Relaxed point defects in Y6MoO12 (R-3)

Each is one defect in a periodic cell, named by the atoms that it adds and removes. Nearby atoms may have rearranged, and its site needn't be the most stable one. Unless it was free, the lattice is the bulk crystal's, which may come from another functional.

Y in place of one O atom (Mo4O47Y25, charge +4, atomic moments summing to 0.9 μB), loosely relaxed in r2SCAN:
76
Lattice="-4.875 -8.4437 0 4.875 -8.4437 0 0 -5.6291 12.4366" pbc="T T T"
Y -2.287 -10.825 0.154
Y 1.496 -9.373 0.317
O -1.217 -12.856 0.434
O -0.733 -9.385 0.587
O 2.224 -11.427 0.883
O 0.417 -1.832 0.981
O -3.705 -7.613 1.224
Y -0.551 -14.777 1.301
O 3.45 -8.392 1.266
O 0.243 -4.875 1.429
O -1.092 -7.014 2.129
O -2.118 -10.901 2.391
O 2.453 -6.153 2.457
O 1.181 -9.659 2.575
O 0.52 -13.413 2.684
Y -0.873 -9.115 2.853
Y 2.063 -11.651 3.088
Mo 0.167 -5.646 3.093
Y -1.61 -12.71 3.29
Y -2.957 -6.627 3.288
Y -4.088 -10.442 3.369
Y 2.524 -8.229 3.391
O 3.547 -10.209 3.778
O -2.836 -8.703 3.827
O -1.494 -5.028 3.878
O 1.122 -4.207 4.078
O 0.573 -7.151 4.154
O -0.592 -9.956 5.039
O 1.569 -11.666 5.299
O 1.22 -15.132 5.436
O -1.147 -12.618 5.379
O 3.018 -8.042 5.528
O -4.134 -10.288 5.648
Y 3.421 -10.23 6.036
Y -2.63 -8.763 6.019
Y -0.727 -14.647 6.31
Mo -0.033 -11.182 6.315
Y 0.893 -7.632 6.424
Y 2.555 -13.634 6.482
Y -3.467 -12.268 6.454
O -1.228 -7.199 6.741
O -2.809 -14.325 6.906
O 4.058 -12.148 6.935
O 1.035 -9.906 7.18
O -1.636 -10.843 7.293
O 0.49 -12.736 7.375
O -1.199 -17.982 8.24
O 1.49 -16.973 8.217
O -0.425 -15.16 8.469
O -3.652 -12.54 8.715
O 0.746 -7.468 8.682
O 2.761 -13.859 8.759
Y -1.432 -7.467 9.018
Y -2.59 -14.429 9.172
Y 4.034 -12.008 9.205
Mo -0.082 -16.893 9.259
Y 1.44 -9.415 9.432
Y -2.299 -10.993 9.533
Y 0.786 -13.31 9.593
O -0.838 -9.409 9.923
O 0.425 -18.665 10.04
O 1.992 -11.476 9.997
O -1.296 -12.862 10.092
O -1.646 -16.513 10.299
O 0.964 -16.237 10.78
O 3.702 -15.382 11.344
O -3.268 -14.515 11.432
O 4.278 -12.718 11.62
O 1.231 -9.405 11.605
O -2.285 -10.919 11.844
O 0.778 -13.123 11.873
Y 0.81 -18.14 12.092
Y 1.852 -11.317 12.218
Y -0.832 -9.191 12.193
Mo 0.016 -5.976 12.339
Y -1.536 -12.995 12.361

Mo in place of one O atom (Mo5O47Y24, charge +2), loosely relaxed in r2SCAN:
76
Lattice="-4.875 -8.4437 0 4.875 -8.4437 0 0 -5.6291 12.4366" pbc="T T T"
Y 0.837 -13.414 0.072
Y 1.4 -9.512 0.141
Y -2.276 -10.905 0.216
Mo -0.029 -16.937 0.31
O 2.073 -11.554 0.533
O -1.215 -12.889 0.583
O -0.735 -9.416 0.608
O 3.18 -8.128 1.003
O -3.872 -7.231 1.136
O 0.44 -1.597 1.164
O -1.079 -6.889 2.044
O -0.475 -4.151 2.028
O 1.638 -5.985 2.061
O 0.85 -13.162 2.42
O 1.291 -9.675 2.432
O -2.002 -11.02 2.464
Y -1.342 -13.071 2.84
Y 2.327 -11.622 2.843
Y -0.782 -9.135 2.905
Mo 0.047 -5.652 3.089
Y 1.565 -15.082 3.318
Y 2.582 -8.088 3.313
Y -3.978 -10.66 3.39
O -0.711 -15.04 3.659
O 3.689 -10.06 3.697
O -2.814 -8.741 3.721
O 0.516 -7.235 4.139
O -1.542 -5.306 4.155
O 1.107 -4.501 4.202
O 1.615 -11.552 5.141
O -1.029 -12.523 5.164
O -0.454 -9.705 5.196
O 2.85 -8.145 5.536
O 1.348 -15.264 5.584
O -3.996 -10.401 5.601
Y -0.718 -14.748 5.854
Y 3.507 -10.224 5.937
Y -2.526 -8.833 5.977
Mo 0.062 -11.309 6.213
Y 2.735 -13.719 6.416
Y 0.844 -7.912 6.398
Y -3.337 -12.34 6.451
O 4.142 -12.144 6.809
O -1.174 -7.262 6.9
O -2.473 -14.375 7.131
O 0.677 -12.823 7.27
O -1.569 -11.017 7.25
O 1.015 -10.047 7.305
O -1.241 -18 8.133
O 1.583 -17.239 8.163
O -3.706 -12.327 8.692
O 1.076 -7.435 8.693
O 3.202 -13.772 8.844
Mo -1.774 -15.048 8.862
Y 4.022 -11.508 9.041
Mo -0.092 -16.677 9.132
Y -1.711 -7.52 9.096
Y -2.428 -10.73 9.412
Y 1.009 -13.385 9.533
Y 1.4 -9.453 9.526
O -1.248 -13.49 9.772
Y 0.568 -5.6 9.816
O -0.787 -9.328 9.883
O 2.05 -11.484 9.956
O 1.25 -15.558 10.244
O 0.459 -18.443 10.294
O -1.68 -16.445 10.329
O -0.848 -6.827 11.317
O -0.388 -21.03 11.369
O -3.208 -14.448 11.648
O -2.006 -11.097 11.621
O 0.774 -13.125 11.757
O 1.259 -9.645 11.798
Y -1.402 -13.122 12.21
Y 2.311 -11.618 12.208
Y -0.821 -9.191 12.165

Mo in place of one O atom (Mo5O47Y24, charge +4), loosely relaxed in r2SCAN:
76
Lattice="-4.875 -8.4437 0 4.875 -8.4437 0 0 -5.6291 12.4366" pbc="T T T"
Y 0.835 -13.445 0.138
Y -2.268 -10.915 0.216
Y 1.396 -9.485 0.178
Mo -0.035 -16.929 0.319
O 2.028 -11.543 0.479
O -1.215 -12.894 0.581
O -0.728 -9.418 0.609
O 3.171 -8.102 0.987
O 0.399 -1.603 1.147
O -3.878 -7.246 1.158
O -0.5 -4.165 2.03
O -1.092 -6.902 2.059
O 1.628 -5.984 2.07
O 0.861 -13.172 2.412
O 1.299 -9.656 2.413
O -2.009 -11.012 2.455
Y -1.343 -13.058 2.838
Y 2.321 -11.616 2.828
Y -0.782 -9.134 2.911
Mo 0.047 -5.642 3.103
Y 1.569 -15.092 3.338
Y 2.581 -8.063 3.309
Y -3.973 -10.65 3.386
O -0.708 -15.021 3.671
O 3.687 -10.053 3.687
O -2.806 -8.747 3.743
O 0.508 -7.239 4.145
O -1.546 -5.311 4.166
O 1.097 -4.499 4.213
O 1.62 -11.563 5.125
O -1.018 -12.498 5.158
O -0.457 -9.707 5.227
O 2.855 -8.124 5.542
O 1.34 -15.29 5.622
O -3.997 -10.4 5.612
Y -0.713 -14.718 5.851
Y 3.487 -10.21 5.874
Y -2.535 -8.833 5.974
Mo 0.078 -11.3 6.194
Y 2.728 -13.721 6.393
Y 0.84 -7.921 6.363
Y -3.344 -12.328 6.454
O 4.113 -12.106 6.827
O -1.173 -7.273 6.949
O -2.502 -14.378 7.142
O 0.688 -12.864 7.246
O -1.507 -11.079 7.296
O 1.099 -10.061 7.3
O -1.101 -17.836 8.085
O 1.672 -17.384 8.256
O -3.721 -12.32 8.714
O 1.139 -7.412 8.698
Mo -1.823 -15.088 8.846
O 3.179 -13.738 8.859
Y 3.998 -11.533 8.984
Y -1.699 -7.501 9.088
Mo 0.035 -16.879 9.223
Y -2.338 -10.805 9.419
Y 1.04 -13.259 9.474
Y 1.365 -9.434 9.571
O -1.28 -13.586 9.659
O -0.787 -9.307 9.888
Y 0.561 -5.581 9.878
O 1.067 -15.499 10.019
O 2.079 -11.433 9.95
O 0.406 -18.431 10.314
O -1.669 -16.499 10.301
O -0.895 -6.827 11.298
O -0.386 -21.011 11.374
O -2.014 -11.111 11.613
O -3.204 -14.444 11.667
O 0.747 -13.123 11.694
O 1.242 -9.646 11.81
Y 2.302 -11.613 12.229
Y -0.831 -9.169 12.191
Y -1.409 -13.109 12.294

Mo in place of one O atom (Mo5O47Y24, charge +6), loosely relaxed in r2SCAN:
76
Lattice="-4.875 -8.4437 0 4.875 -8.4437 0 0 -5.6291 12.4366" pbc="T T T"
Mo -4.845 -8.439 0.019
Y 0.864 -13.355 0.19
Y -2.246 -10.914 0.279
Y 1.522 -9.39 0.272
O 1.998 -11.483 0.61
O -0.757 -9.323 0.591
O -1.214 -12.875 0.654
O -3.703 -7.207 0.927
O 3.309 -8.038 1.051
O 0.576 -1.486 1.066
O -1.072 -6.784 1.991
O 1.628 -5.936 2.092
O -0.484 -4.019 2.12
O 0.815 -13.128 2.454
O 1.275 -9.603 2.472
O -1.962 -10.964 2.558
Y -1.328 -13.018 2.847
Y -0.783 -9.031 2.795
Y 2.287 -11.592 2.874
Y 1.57 -15.101 3.039
Mo 0.07 -5.604 3.036
Y -4.037 -10.629 3.25
Y 2.608 -8.079 3.273
O -0.646 -15.022 3.724
O 3.659 -10.014 3.713
O -2.764 -8.64 3.786
O 0.398 -7.189 4.096
O -1.743 -5.307 4.079
O 0.993 -4.515 4.255
O -1.018 -12.445 5.258
O 1.647 -11.504 5.332
O -0.22 -9.602 5.387
O -4.028 -10.419 5.482
O 2.643 -8.183 5.569
Y -0.99 -14.738 5.807
Y 3.612 -10.104 5.896
Y -2.417 -9.067 5.855
Y 2.718 -13.44 6.154
Mo -0.007 -11.213 6.201
Y 0.739 -7.524 6.307
O 0.612 -16.262 6.395
Y -3.411 -12.257 6.471
O -2.797 -14.308 6.857
O -1.663 -7.195 6.885
O 0.645 -13.678 7.015
O 4.09 -12.095 6.957
O -1.741 -10.822 7.161
Mo 1.252 -15.413 7.846
O 0.745 -11.013 7.828
O -1.094 -17.973 8.19
O 0.945 -7.592 8.535
O -3.575 -12.446 8.704
O 2.458 -14.126 8.825
O 1.826 -16.856 9.071
O -0.225 -15.068 9.058
Y -2.542 -14.342 9.154
Y 4.173 -11.898 9.217
Mo -0.154 -17.056 9.382
Y -1.02 -7.319 9.392
Y 0.76 -12.834 9.454
Y -2.234 -10.795 9.56
Y 1.49 -9.457 9.662
O -1.295 -12.729 9.949
O 2.268 -11.41 10.041
O -0.648 -9.34 9.998
O 0.443 -18.568 10.33
O -1.564 -16.624 10.484
O -3.416 -14.498 11.254
O -0.502 -21.054 11.351
O 3.67 -15.339 11.519
O 0.824 -13.145 11.675
O -2.01 -10.925 11.792
O 1.275 -9.646 11.875
Y -1.402 -13.002 12.184
Y 2.354 -11.64 12.266
Y -0.81 -9.117 12.298

Mo in place of one O atom (Mo5O47Y24, charge +8), loosely relaxed in r2SCAN:
76
Lattice="-4.875 -8.4437 0 4.875 -8.4437 0 0 -5.6291 12.4366" pbc="T T T"
Y 0.844 -13.439 0.188
Y -2.276 -10.866 0.245
Y 1.372 -9.494 0.165
Mo 4.801 -8.519 0.359
O -1.221 -12.852 0.549
O 2.082 -11.536 0.474
O -0.731 -9.389 0.624
O 3.13 -8.09 0.944
O 0.934 -15.659 1.133
O 0.328 -1.614 1.185
O -0.462 -4.177 1.942
O 1.607 -5.978 2.01
O -1.13 -6.876 2.056
O 0.825 -13.092 2.422
O 1.277 -9.683 2.434
O -2.045 -10.962 2.456
Y 2.363 -11.609 2.749
Y -1.39 -13.011 2.751
Y -0.792 -9.096 2.89
Mo 0.053 -5.614 3.008
Y 1.558 -15.016 3.263
Y 2.558 -8.064 3.253
Y -3.983 -10.591 3.408
O -0.747 -14.97 3.573
O 3.644 -10.073 3.75
O -2.833 -8.674 3.739
O 0.481 -7.279 4.092
O -1.537 -5.232 4.082
O 1.109 -4.502 4.182
O 1.563 -11.827 5.435
O -0.616 -9.686 5.43
O -1.112 -12.339 5.467
O 2.865 -8.038 5.515
O 1.294 -15.082 5.557
Y -0.794 -14.684 5.68
O -3.965 -10.322 5.66
Y 3.478 -10.116 5.916
Y -2.681 -8.611 5.907
Mo 0.122 -11.156 6.243
Y 0.815 -7.834 6.25
Y 2.872 -13.745 6.268
Y -3.503 -12.294 6.358
O 4.101 -12.066 6.764
O -1.169 -7.243 6.931
O -2.566 -14.313 7.094
O 1.309 -9.85 7.154
O -0.331 -11.767 7.94
O -0.22 -15.215 7.968
O -0.884 -17.885 8.112
O 1.796 -17.439 8.264
O -3.699 -12.136 8.632
Mo -1.87 -14.956 8.688
O 2.964 -13.666 8.705
O 1.19 -7.21 8.792
Y 3.912 -11.589 8.916
Y -1.62 -7.388 9.102
Mo 0.295 -17.072 9.278
Y -2.033 -10.97 9.411
Y 0.922 -13.245 9.479
Y 1.387 -9.383 9.499
O -1.646 -13.521 9.707
O -0.751 -9.25 9.819
O 2.002 -11.409 9.881
O -1.512 -16.318 9.993
Y -4.238 -13.78 10.03
O 1.153 -15.632 10.136
O 0.426 -18.39 10.396
O -0.43 -20.876 11.333
O -0.834 -6.716 11.256
O 0.707 -13.123 11.615
O -2 -11.105 11.55
O -3.196 -14.434 11.741
O 1.299 -9.544 11.703
Y -0.801 -9.153 12.13
Y 2.301 -11.578 12.153
Y -1.421 -13.083 12.356

Mo in place of one O atom (Mo5O47Y24, charge +3, atomic moments summing to 0.9 μB), loosely relaxed in r2SCAN:
76
Lattice="-4.875 -8.4437 0 4.875 -8.4437 0 0 -5.6291 12.4366" pbc="T T T"
Y 0.838 -13.421 0.098
Y 1.4 -9.505 0.141
Y -2.27 -10.911 0.213
Mo -0.027 -16.93 0.312
O 2.059 -11.551 0.512
O -1.215 -12.89 0.582
O -0.731 -9.417 0.604
O 3.179 -8.116 0.992
O -3.868 -7.235 1.141
O 0.428 -1.594 1.155
O -0.485 -4.157 2.029
O -1.084 -6.895 2.051
O 1.635 -5.985 2.068
O 0.856 -13.167 2.416
O 1.296 -9.665 2.418
O -2.005 -11.015 2.457
Y -1.341 -13.062 2.837
Y 2.323 -11.616 2.832
Y -0.78 -9.136 2.903
Mo 0.048 -5.645 3.097
Y 1.57 -15.087 3.327
Y 2.581 -8.081 3.309
Y -3.975 -10.654 3.386
O -0.709 -15.033 3.662
O 3.688 -10.058 3.695
O -2.809 -8.744 3.73
O 0.514 -7.236 4.142
O -1.541 -5.308 4.164
O 1.104 -4.498 4.207
O 1.616 -11.558 5.139
O -1.023 -12.513 5.163
O -0.457 -9.709 5.206
O 2.853 -8.135 5.541
O 1.345 -15.276 5.603
O -4 -10.398 5.605
Y -0.714 -14.734 5.847
Y 3.497 -10.22 5.912
Y -2.528 -8.834 5.973
Mo 0.068 -11.305 6.206
Y 2.732 -13.722 6.409
Y 0.838 -7.918 6.372
Y -3.343 -12.33 6.452
O 4.132 -12.13 6.825
O -1.173 -7.27 6.934
O -2.499 -14.375 7.121
O 0.679 -12.842 7.267
O -1.551 -11.039 7.268
O 1.041 -10.05 7.304
O -1.203 -17.958 8.121
O 1.611 -17.298 8.198
O -3.703 -12.335 8.71
O 1.133 -7.413 8.693
Mo -1.815 -15.055 8.844
O 3.192 -13.758 8.854
Y 4.02 -11.511 9.027
Y -1.724 -7.512 9.104
Mo -0.04 -16.779 9.172
Y -2.396 -10.753 9.417
Y 1.044 -13.326 9.509
Y 1.394 -9.449 9.545
O -1.259 -13.566 9.708
O -0.781 -9.313 9.875
Y 0.538 -5.59 9.854
O 2.066 -11.465 9.957
O 1.178 -15.533 10.182
O 0.449 -18.437 10.304
O -1.675 -16.468 10.309
O -0.871 -6.835 11.313
O -0.397 -21.018 11.374
O -3.206 -14.44 11.649
O -2.004 -11.103 11.609
O 0.754 -13.116 11.726
O 1.254 -9.646 11.8
Y 2.306 -11.615 12.226
Y -0.822 -9.179 12.175
Y -1.409 -13.112 12.26

Mo in place of one O atom (Mo5O47Y24, charge +5, atomic moments summing to 0.9 μB), loosely relaxed in r2SCAN:
76
Lattice="-4.875 -8.4437 0 4.875 -8.4437 0 0 -5.6291 12.4366" pbc="T T T"
Mo -4.845 -8.445 0.018
Y 0.855 -13.367 0.186
Y -2.248 -10.916 0.268
Y 1.517 -9.388 0.278
O 1.988 -11.484 0.603
O -0.756 -9.325 0.598
O -1.221 -12.884 0.659
O -3.724 -7.212 0.954
O 3.304 -8.05 1.055
O 0.567 -1.499 1.065
O -1.076 -6.794 1.995
O 1.615 -5.943 2.09
O -0.496 -4.027 2.118
O 0.813 -13.128 2.461
O -1.96 -10.964 2.546
O 1.272 -9.612 2.479
Y -0.783 -9.034 2.809
Y -1.34 -13.02 2.851
Y 2.289 -11.593 2.88
Mo 0.055 -5.608 3.041
Y 1.554 -15.108 3.069
Y -4.024 -10.63 3.258
Y 2.6 -8.075 3.278
O -0.663 -15.015 3.718
O 3.669 -10.008 3.7
O -2.755 -8.652 3.794
O 0.399 -7.191 4.101
O -1.739 -5.316 4.084
O 0.999 -4.516 4.247
O -1.033 -12.431 5.238
O 1.66 -11.485 5.317
O -0.228 -9.623 5.399
O -4.02 -10.429 5.482
O 2.644 -8.183 5.562
Y -0.959 -14.735 5.829
Y 3.62 -10.098 5.889
Y -2.438 -9.046 5.9
Y 2.723 -13.438 6.179
Mo 0.002 -11.236 6.207
O 0.674 -16.168 6.265
Y 0.739 -7.529 6.318
Y -3.405 -12.27 6.477
O -2.785 -14.318 6.873
O 4.106 -12.079 6.936
O -1.586 -7.181 6.885
O 0.643 -13.57 6.998
O -1.737 -10.846 7.178
O 0.754 -10.968 7.825
Mo 1.282 -15.387 7.864
O -1.125 -17.984 8.175
O 0.936 -7.593 8.553
O -3.592 -12.467 8.714
O 2.565 -13.996 8.798
O 1.815 -16.914 9.054
O -0.23 -15.081 9.095
Y -2.526 -14.358 9.163
Y 4.131 -11.968 9.201
Y -1.06 -7.328 9.344
Mo -0.164 -17.072 9.353
Y 0.763 -12.839 9.417
Y -2.262 -10.797 9.561
Y 1.477 -9.46 9.673
O -1.293 -12.723 9.946
O -0.66 -9.348 10.005
O 2.256 -11.406 10.056
O 0.42 -18.597 10.329
O -1.584 -16.64 10.484
O -3.377 -14.478 11.29
O -0.502 -21.058 11.365
O 3.685 -15.333 11.498
O 0.825 -13.16 11.669
O -2.017 -10.931 11.805
O 1.262 -9.652 11.894
Y -1.398 -13.005 12.176
Y 2.341 -11.646 12.266
Y -0.817 -9.115 12.291

Mo in place of one O atom (Mo5O47Y24, charge +7, atomic moments summing to 0.9 μB), loosely relaxed in r2SCAN:
76
Lattice="-4.875 -8.4437 0 4.875 -8.4437 0 0 -5.6291 12.4366" pbc="T T T"
Y 0.835 -13.421 0.129
Y -2.269 -10.873 0.206
Y 1.366 -9.476 0.157
Mo 4.804 -8.508 0.332
O -1.224 -12.858 0.534
O 2.073 -11.518 0.468
O -0.734 -9.383 0.624
O 3.13 -8.076 0.931
O 0.933 -15.638 1.105
O 0.324 -1.595 1.182
O 1.604 -5.979 2.004
O -0.465 -4.176 1.951
O -1.129 -6.885 2.061
O 0.825 -13.092 2.397
O -2.039 -10.968 2.444
O 1.274 -9.678 2.436
Y -1.385 -13.019 2.737
Y 2.36 -11.612 2.738
Y -0.802 -9.099 2.89
Mo 0.056 -5.622 3.024
Y 1.554 -15.015 3.251
Y 2.564 -8.066 3.253
Y -3.976 -10.601 3.409
O -0.747 -14.97 3.568
O 3.647 -10.091 3.744
O -2.841 -8.678 3.733
O 0.486 -7.261 4.105
O -1.536 -5.218 4.079
O 1.123 -4.508 4.18
O -0.633 -9.689 5.429
O 1.309 -15.073 5.521
O -1.101 -12.354 5.482
O 1.561 -11.824 5.482
O 2.871 -8.066 5.485
Y -0.795 -14.695 5.701
O -3.944 -10.35 5.657
Y 3.482 -10.135 5.916
Y -2.694 -8.606 5.925
Y 2.87 -13.735 6.28
Mo 0.103 -11.136 6.268
Y 0.855 -7.792 6.304
Y -3.469 -12.336 6.377
O 4.123 -12.069 6.783
O -1.166 -7.236 6.919
O -2.559 -14.384 7.104
O 1.298 -9.835 7.16
O -0.134 -15.188 7.911
O -0.393 -11.693 7.967
O -0.94 -17.823 8.092
O 1.812 -17.42 8.257
O -3.676 -12.188 8.623
Mo -1.811 -15.072 8.743
O 2.95 -13.654 8.692
O 1.181 -7.269 8.783
Y 3.955 -11.551 8.947
Y -1.645 -7.379 9.09
Mo 0.233 -16.965 9.252
Y -2.154 -10.855 9.432
Y 0.9 -13.225 9.464
Y 1.354 -9.404 9.516
O -1.6 -13.626 9.73
O 2.024 -11.414 9.883
O -0.77 -9.219 9.861
Y -4.204 -13.831 9.977
O -1.579 -16.423 10.15
O 1.134 -15.576 10.155
O 0.521 -18.403 10.309
O -0.833 -6.704 11.249
O -0.406 -20.886 11.291
O 0.7 -13.109 11.614
O -1.991 -11.095 11.571
O -3.195 -14.434 11.735
O 1.277 -9.579 11.733
Y 2.302 -11.589 12.147
Y -0.803 -9.147 12.149
Y -1.428 -13.076 12.351

Mo in place of one Y atom (Mo5O48Y23, charge +3), loosely relaxed in r2SCAN:
76
Lattice="-4.875 -8.4437 0 4.875 -8.4437 0 0 -5.6291 12.4366" pbc="T T T"
Y 1.431 -9.471 0.197
Y 0.826 -13.474 0.299
Y -2.284 -10.899 0.278
O 1.995 -11.552 0.617
O -0.8 -9.366 0.626
O -1.251 -12.87 0.674
O 3.239 -8.11 1.019
O 0.506 -1.546 1.046
O -3.827 -7.257 1.092
O -1.082 -6.818 2.039
O 1.599 -5.954 2.085
O -0.558 -4.078 2.086
O 0.74 -13.167 2.541
O -2.042 -10.981 2.545
O 1.216 -9.646 2.451
Y -1.506 -13.057 2.944
Y 2.227 -11.595 2.874
Y -0.843 -9.073 2.917
Mo -0.041 -5.622 3.088
Y 2.543 -8.068 3.197
Y 1.4 -15.101 3.329
Y -4.094 -10.58 3.305
O 3.562 -10.03 3.781
O -2.866 -8.677 3.821
O -0.832 -15.03 3.854
O 0.53 -7.21 4.116
O 1.08 -4.394 4.131
O -1.607 -5.387 4.204
O 1.462 -11.623 5.14
O -0.497 -9.693 5.193
O -1.064 -13.042 5.455
O -4.105 -10.364 5.586
O 2.996 -8.017 5.643
O 0.902 -15.172 5.694
Mo -0.962 -14.83 5.953
Y 3.498 -10.218 6.007
Y -2.578 -8.907 6.033
Y 0.728 -7.731 6.34
Y 2.537 -13.693 6.437
Y -3.442 -12.321 6.368
Mo 0.166 -11.116 6.369
O -2.835 -14.416 6.691
O 4.037 -12.18 6.8
O -1.345 -7.228 6.776
O -1.59 -10.948 7.131
O 1.214 -9.87 7.212
O 0.677 -12.465 7.474
O -0.586 -15.045 7.754
O -0.977 -18.088 8.233
O 1.597 -17.264 8.288
O -3.608 -12.472 8.621
O 0.743 -7.481 8.627
O 2.853 -13.802 8.689
Y -2.57 -14.447 9.03
Y 4.047 -11.992 9.1
Y -1.456 -7.419 9.106
Mo 0.077 -17.07 9.418
Y -2.21 -10.977 9.522
Y 0.873 -13.332 9.592
Y 1.45 -9.395 9.576
O -1.241 -12.919 9.928
O -0.771 -9.385 9.911
O 2.076 -11.463 9.955
O -1.554 -16.432 10.166
O 1.01 -15.631 10.215
O 0.498 -18.465 10.445
O -0.501 -20.961 11.399
O 3.75 -15.309 11.392
O -3.323 -14.399 11.355
O 0.776 -13.132 11.814
O -2.057 -11.006 11.77
O 1.263 -9.59 11.795
Y -1.453 -13.068 12.209
Y 2.292 -11.612 12.245
Y -0.848 -9.123 12.212
Mo 0.001 -5.649 12.399

Mo in place of one Y atom (Mo5O48Y23, charge +2, atomic moments summing to 0.9 μB), loosely relaxed in r2SCAN:
76
Lattice="-4.875 -8.4437 0 4.875 -8.4437 0 0 -5.6291 12.4366" pbc="T T T"
Y 1.428 -9.463 0.198
Y 0.822 -13.465 0.29
Y -2.289 -10.892 0.262
O 1.994 -11.545 0.607
O -0.799 -9.366 0.621
O -1.252 -12.861 0.671
O 3.242 -8.108 1.021
O 0.507 -1.543 1.048
O -3.826 -7.25 1.094
O -1.073 -6.821 2.038
O 1.599 -5.941 2.077
O -0.561 -4.074 2.082
O 1.219 -9.63 2.447
O 0.746 -13.157 2.526
O -2.044 -10.973 2.54
Y 2.229 -11.586 2.877
Y -0.845 -9.078 2.936
Y -1.501 -13.05 2.953
Mo -0.039 -5.621 3.09
Y 2.557 -8.056 3.215
Y 1.382 -15.091 3.345
Y -4.095 -10.572 3.314
O -0.835 -15.009 3.826
O 3.562 -10.024 3.772
O -2.879 -8.67 3.807
O 0.547 -7.181 4.117
O 1.091 -4.381 4.122
O -1.602 -5.383 4.198
O 1.493 -11.64 5.119
O -0.507 -9.621 5.187
O -1.017 -13.01 5.481
O -4.12 -10.362 5.585
O 3.006 -8.026 5.646
O 0.919 -15.171 5.701
Mo -0.941 -14.835 5.991
Y 3.446 -10.227 6.012
Y -2.568 -8.914 6.029
Mo 0.111 -11.198 6.317
Y 0.725 -7.778 6.344
Y -3.446 -12.325 6.373
Y 2.527 -13.681 6.451
O -2.851 -14.418 6.7
O 4.045 -12.181 6.811
O -1.346 -7.226 6.789
O -1.625 -10.946 7.121
O 1.202 -9.906 7.187
O 0.741 -12.519 7.478
O -0.616 -15.121 7.829
O -0.996 -18.091 8.238
O 1.596 -17.261 8.289
O -3.611 -12.477 8.633
O 0.746 -7.49 8.636
O 2.881 -13.808 8.719
Y -2.562 -14.455 9.018
Y 4.051 -11.986 9.098
Y -1.451 -7.425 9.096
Mo 0.062 -17.049 9.4
Y -2.217 -10.974 9.506
Y 1.448 -9.422 9.527
Y 0.874 -13.327 9.566
O -1.242 -12.913 9.93
O -0.774 -9.391 9.91
O 2.092 -11.471 9.976
O -1.57 -16.456 10.193
O 1.001 -15.624 10.22
O 0.498 -18.451 10.43
O -0.491 -20.955 11.404
O 3.76 -15.305 11.39
O -3.315 -14.399 11.367
O 0.776 -13.125 11.817
O -2.06 -11.004 11.768
O 1.256 -9.591 11.788
Y -1.448 -13.067 12.205
Y 2.291 -11.602 12.244
Y -0.848 -9.118 12.205
Mo 0.003 -5.643 12.403
